Relaxed structures: Fm-3m RbF(100) on R-3m RbErS2(10-11)

8 cells of RbF(100) on 4 of RbErS2(10-11), with [01-1] along [01-1-1]; the film is strained by +0.6% and −2.1% in the plane and +0.6% along its normal. The learned potential PET-MAD placed the film on the substrate, for up to three pairs of terminations. DFT then relaxed up to 6 Å on each side of the interface, with the rest of the substrate held and the rest of the film rigid, and the same atoms of each slab alone.

The interface (24 Er, 56 F, 80 Rb and 48 S atoms), relaxed in r2SCAN+rVV10:
208
Lattice="-1.9996 7.6954 0 -13.9975 -7.6954 0 0 0 53.76" pbc="T T F"
Rb -12.023 -2.886 6.627
Rb -6.024 4.809 6.627
S -13.968 -0.581 7.617
S -5.969 -0.581 7.617
S -10.027 -0.642 7.658
S -2.029 -0.642 7.658
Er -14.01 -6.993 8.732
Er -8.011 0.702 8.732
Er -11.987 0.76 8.773
Er -3.989 0.76 8.773
S -12.015 -5.141 9.445
S -6.016 2.554 9.445
S -9.982 2.494 9.509
S -1.983 2.494 9.509
Rb -14.045 -2.698 10.176
Rb -9.95 -2.716 10.202
Rb -6.046 -2.698 10.176
Rb -3.951 4.979 10.202
S -12.008 -0.206 11.229
S -7.987 -0.203 11.22
S -4.01 -0.206 11.229
S -1.988 7.492 11.22
Er -11.999 -6.172 12.066
Er -9.995 1.503 12.076
Er -6 1.523 12.066
Er -1.996 1.503 12.076
S -13.998 -4.569 13.023
S -9.998 -4.569 13.023
S -7.999 3.127 13.023
S -3.999 3.127 13.023
Rb -11.998 -2.078 13.813
Rb -7.999 -2.078 13.813
Rb -3.999 -2.078 13.813
Rb -2 5.617 13.813
S -13.998 0.412 14.603
S -9.998 0.412 14.603
S -5.999 0.412 14.603
S -2 0.412 14.603
Er -13.998 -5.666 15.525
Er -11.998 2.029 15.525
Er -7.999 2.029 15.525
Er -3.999 2.029 15.525
S -11.998 -4.049 16.448
S -7.999 -4.049 16.448
S -5.999 3.646 16.448
S -2 3.646 16.448
Rb -13.998 -1.559 17.237
Rb -9.998 -1.559 17.237
Rb -5.999 -1.559 17.237
Rb -3.999 6.136 17.237
S -13.998 -6.764 18.027
S -11.998 0.931 18.027
S -7.999 0.931 18.027
S -3.999 0.931 18.027
Er -11.998 -5.147 18.949
Er -9.998 2.549 18.949
Er -5.999 2.549 18.949
Er -2 2.549 18.949
S -13.998 -3.529 19.872
S -9.998 -3.529 19.872
S -7.999 4.166 19.872
S -3.999 4.166 19.872
Rb -11.998 -1.039 20.662
Rb -7.999 -1.039 20.662
Rb -3.999 -1.039 20.662
Rb -2 6.656 20.662
S -11.998 -6.245 21.451
S -9.998 1.451 21.451
S -5.999 1.451 21.451
S -2 1.451 21.451
Er -14.002 -4.638 22.368
Er -10 -4.649 22.36
Er -4.001 3.042 22.367
Er -7.998 3.052 22.365
S -8.008 -2.956 23.225
S -11.99 -2.946 23.216
S -5.998 4.742 23.224
S -2.014 4.736 23.221
Rb -14.067 -0.434 24.223
Rb -9.955 -0.457 24.265
Rb -6.041 -0.46 24.286
Rb -1.954 -0.441 24.298
S -14.006 -5.623 24.912
S -12.003 2.015 24.926
S -8.017 2.042 24.887
S -3.994 2.009 24.934
Er -12.015 -3.905 25.632
Er -8.002 -3.906 25.648
Er -6.007 3.752 25.629
Er -2.003 3.813 25.657
S -13.987 -2.546 26.721
S -6.002 -2.673 26.815
S -10.016 -2.635 26.801
S -4.039 5.09 26.751
Rb -11.983 -0.116 27.594
Rb -4.2 -0.244 27.822
F -5.107 1.626 29.856
Rb -7.545 3.332 29.999
Rb -3.823 4.298 30.046
Rb -14.116 -2.518 30.14
F -12.647 -0.049 30.11
Rb -13.114 -6.319 30.181
F -4.193 -1.786 30.179
Rb -10.251 -1.696 30.243
Rb -6.754 -0.635 30.17
F -9.06 0.878 30.195
Rb -11.321 2.415 30.318
F -1.472 2.821 30.322
F -11.737 -3.986 30.379
F -2.43 6.675 30.427
F -7.889 -3.04 30.472
Rb -2.658 0.464 30.585
F -7.543 3.264 32.943
F -13.1 -6.356 32.996
F -14.062 -2.474 33.048
Rb -4.226 -2.018 32.999
F -10.321 -1.534 33.023
F -6.588 -0.549 32.99
Rb -12.708 -0.094 32.989
Rb -8.965 0.886 33.004
Rb -5.222 1.832 32.979
F -3.871 4.217 32.971
Rb -11.723 -3.94 33.087
Rb -7.924 -2.984 33.132
F -11.34 2.311 33.059
Rb -1.441 2.854 33.081
Rb -2.44 6.604 33.114
F -2.843 0.411 33.175
Rb -13.081 -6.343 35.853
F -11.706 -3.938 35.853
F -7.956 -2.976 35.853
Rb -14.08 -2.495 35.853
F -4.207 -2.014 35.853
Rb -10.331 -1.533 35.853
Rb -6.582 -0.571 35.853
F -12.706 -0.09 35.853
Rb -2.832 0.391 35.853
F -8.956 0.872 35.853
F -5.207 1.834 35.853
Rb -11.331 2.315 35.853
F -1.458 2.796 35.853
Rb -7.582 3.277 35.853
Rb -3.832 4.239 35.853
F -2.457 6.643 35.853
F -13.081 -6.343 38.663
Rb -11.706 -3.938 38.663
Rb -7.956 -2.976 38.663
F -14.08 -2.495 38.663
Rb -4.207 -2.014 38.663
F -10.331 -1.533 38.663
F -6.582 -0.571 38.663
Rb -12.706 -0.09 38.663
F -2.832 0.391 38.663
Rb -8.956 0.872 38.663
Rb -5.207 1.834 38.663
F -11.331 2.315 38.663
Rb -1.458 2.796 38.663
F -7.582 3.277 38.663
F -3.832 4.239 38.663
Rb -2.457 6.643 38.663
Rb -13.081 -6.343 41.473
F -11.706 -3.938 41.473
F -7.956 -2.976 41.473
Rb -14.08 -2.495 41.473
F -4.207 -2.014 41.473
Rb -10.331 -1.533 41.473
Rb -6.582 -0.571 41.473
F -12.706 -0.09 41.473
Rb -2.832 0.391 41.473
F -8.956 0.872 41.473
F -5.207 1.834 41.473
Rb -11.331 2.315 41.473
F -1.458 2.796 41.473
Rb -7.582 3.277 41.473
Rb -3.832 4.239 41.473
F -2.457 6.643 41.473
F -13.079 -6.336 44.312
Rb -11.698 -3.93 44.278
Rb -7.948 -2.968 44.278
F -14.079 -2.488 44.312
Rb -4.199 -2.006 44.278
F -10.329 -1.526 44.312
F -6.58 -0.564 44.312
Rb -12.697 -0.082 44.278
F -2.831 0.398 44.312
Rb -8.948 0.88 44.278
Rb -5.199 1.842 44.278
F -11.329 2.322 44.312
Rb -1.45 2.804 44.278
F -7.58 3.284 44.312
F -3.831 4.246 44.312
Rb -2.449 6.652 44.278
F -11.708 -3.936 47.041
F -7.959 -2.974 47.041
F -4.209 -2.012 47.041
F -12.708 -0.089 47.041
F -8.958 0.873 47.041
F -5.209 1.835 47.041
F -1.46 2.797 47.041
F -2.46 6.645 47.041
Rb -13.081 -6.341 47.097
Rb -14.081 -2.493 47.097
Rb -10.332 -1.531 47.097
Rb -6.582 -0.569 47.097
Rb -2.833 0.393 47.097
Rb -11.332 2.317 47.097
Rb -7.582 3.279 47.097
Rb -3.833 4.24 47.097

The strained slab of Fm-3m RbF(100) alone (56 F and 56 Rb atoms), relaxed in r2SCAN+rVV10:
112
Lattice="-1.9996 7.6954 0 -13.9975 -7.6954 0 0 0 30.24" pbc="T T F"
Rb -13.082 -6.348 6.684
F -11.708 -3.943 6.741
F -7.959 -2.981 6.741
Rb -14.082 -2.5 6.684
F -4.21 -2.019 6.741
Rb -10.333 -1.538 6.684
Rb -6.583 -0.576 6.684
F -12.708 -0.095 6.741
Rb -2.834 0.386 6.684
F -8.959 0.867 6.741
F -5.21 1.828 6.741
Rb -11.332 2.309 6.684
F -1.46 2.79 6.741
Rb -7.583 3.271 6.684
Rb -3.834 4.233 6.684
F -2.46 6.638 6.741
F -13.084 -6.347 9.476
Rb -11.707 -3.944 9.508
Rb -7.958 -2.982 9.508
F -14.084 -2.5 9.476
Rb -4.208 -2.02 9.508
F -10.334 -1.538 9.476
F -6.585 -0.576 9.476
Rb -12.707 -0.096 9.508
F -2.836 0.386 9.476
Rb -8.957 0.866 9.508
Rb -5.208 1.828 9.508
F -11.334 2.31 9.476
Rb -1.459 2.79 9.508
F -7.585 3.272 9.476
F -3.835 4.234 9.476
Rb -2.459 6.637 9.508
Rb -13.081 -6.349 12.311
F -11.706 -3.945 12.311
F -7.957 -2.983 12.311
Rb -14.081 -2.502 12.311
F -4.208 -2.021 12.311
Rb -10.332 -1.54 12.311
Rb -6.582 -0.578 12.311
F -12.706 -0.097 12.311
Rb -2.833 0.384 12.311
F -8.957 0.865 12.311
F -5.207 1.827 12.311
Rb -11.331 2.308 12.311
F -1.458 2.789 12.311
Rb -7.582 3.27 12.311
Rb -3.833 4.232 12.311
F -2.458 6.637 12.311
F -13.081 -6.349 15.121
Rb -11.706 -3.945 15.121
Rb -7.957 -2.983 15.121
F -14.081 -2.502 15.121
Rb -4.208 -2.021 15.121
F -10.332 -1.54 15.121
F -6.582 -0.578 15.121
Rb -12.706 -0.097 15.121
F -2.833 0.384 15.121
Rb -8.957 0.865 15.121
Rb -5.207 1.827 15.121
F -11.331 2.308 15.121
Rb -1.458 2.789 15.121
F -7.582 3.27 15.121
F -3.833 4.232 15.121
Rb -2.458 6.637 15.121
Rb -13.081 -6.349 17.931
F -11.706 -3.945 17.931
F -7.957 -2.983 17.931
Rb -14.081 -2.502 17.931
F -4.208 -2.021 17.931
Rb -10.332 -1.54 17.931
Rb -6.582 -0.578 17.931
F -12.706 -0.097 17.931
Rb -2.833 0.384 17.931
F -8.957 0.865 17.931
F -5.207 1.827 17.931
Rb -11.331 2.308 17.931
F -1.458 2.789 17.931
Rb -7.582 3.27 17.931
Rb -3.833 4.232 17.931
F -2.458 6.637 17.931
Rb -11.698 -3.936 20.736
Rb -7.949 -2.974 20.736
Rb -4.2 -2.013 20.736
Rb -12.698 -0.089 20.736
Rb -8.949 0.873 20.736
Rb -5.199 1.835 20.736
Rb -1.45 2.797 20.736
Rb -2.45 6.645 20.736
F -13.079 -6.342 20.77
F -14.079 -2.495 20.77
F -10.33 -1.533 20.77
F -6.581 -0.571 20.77
F -2.831 0.391 20.77
F -11.33 2.315 20.77
F -7.58 3.277 20.77
F -3.831 4.239 20.77
F -11.709 -3.943 23.499
F -7.959 -2.981 23.499
F -4.21 -2.019 23.499
F -12.708 -0.095 23.499
F -8.959 0.866 23.499
F -5.21 1.828 23.499
F -1.46 2.79 23.499
F -2.46 6.638 23.499
Rb -13.082 -6.347 23.556
Rb -14.082 -2.5 23.556
Rb -10.332 -1.538 23.556
Rb -6.583 -0.576 23.556
Rb -2.834 0.386 23.556
Rb -11.332 2.31 23.556
Rb -7.583 3.272 23.556
Rb -3.834 4.234 23.556
